Relaxed structures: Cmcm BaPd(010) on P4/mmm NbIr(101)

2 cells of BaPd(010) on 3 of NbIr(101), with [001] along [10-1]; the film is strained by +4.0% and −2.6% in the plane and −1.1% along its normal. The learned potential PET-MAD placed the film on the substrate, for up to three pairs of terminations. DFT then relaxed up to 6 Å on each side of the interface, with the rest of the substrate held and the rest of the film rigid, and the same atoms of each slab alone.

The interface (8 Ba, 18 Ir, 18 Nb and 8 Pd atoms), relaxed in r2SCAN+rVV10:
52
Lattice="0 4.7974 0 -8.5587 0 0 0 0 38.4" pbc="T T F"
Nb -5.705 0.374 7.611
Nb -2.852 0.374 7.611
Nb 0.001 0.374 7.611
Ir -7.128 2.772 7.803
Ir -4.275 2.772 7.803
Ir -1.422 2.772 7.803
Ir -7.132 0.454 9.832
Ir -4.279 0.454 9.832
Ir -1.427 0.454 9.832
Nb -5.707 2.817 10.055
Nb -2.854 2.817 10.055
Nb -0.001 2.817 10.055
Ir -7.132 2.107 12.276
Ir -4.279 2.107 12.276
Ir -1.426 2.107 12.276
Nb -5.706 4.505 12.276
Nb -2.853 4.505 12.276
Nb 0 4.505 12.276
Nb -5.706 1.404 14.57
Nb -2.853 1.404 14.57
Nb 0 1.404 14.57
Ir -7.132 3.803 14.57
Ir -4.279 3.803 14.57
Ir -1.426 3.803 14.57
Nb -5.705 3.091 16.77
Nb -2.841 3.088 16.777
Nb -0.009 3.088 16.777
Ir -7.116 0.677 16.982
Ir -4.296 0.677 16.982
Ir -1.427 0.665 16.989
Ir -7.119 3.156 18.989
Ir -4.288 3.156 18.988
Ir -1.424 3.189 19.027
Nb -8.536 0.758 19.264
Nb -2.878 0.758 19.264
Nb -5.707 0.75 19.427
Pd -1.427 0.936 21.595
Ba -7.82 3.211 21.941
Ba -3.589 3.211 21.941
Pd -5.704 0.838 22.212
Pd -1.425 2.817 24.324
Pd -5.704 2.871 24.358
Ba -7.866 0.56 24.966
Ba -3.542 0.56 24.966
Ba -5.705 2.96 27.613
Ba -1.426 2.96 27.613
Pd -7.842 0.564 28.451
Pd -3.563 0.564 28.451
Pd -7.847 2.966 29.901
Pd -3.567 2.966 29.901
Ba -5.703 0.565 30.881
Ba -1.423 0.565 30.881

The strained slab of Cmcm BaPd(010) alone (8 Ba and 8 Pd atoms), relaxed in r2SCAN+rVV10:
16
Lattice="0 4.7974 0 -8.5587 0 0 0 0 22.4" pbc="T T F"
Ba -7.979 2.997 6.663
Ba -3.7 2.997 6.663
Pd -5.835 0.6 7.664
Pd -1.556 0.6 7.666
Pd -5.827 2.998 9.058
Pd -1.548 2.998 9.059
Ba -7.948 0.598 9.935
Ba -3.67 0.598 9.935
Ba -5.719 2.995 12.437
Ba -1.44 2.995 12.437
Pd -7.856 0.6 13.274
Pd -3.577 0.6 13.274
Pd -7.861 3.001 14.725
Pd -3.581 3.001 14.725
Ba -5.717 0.6 15.705
Ba -1.437 0.6 15.705
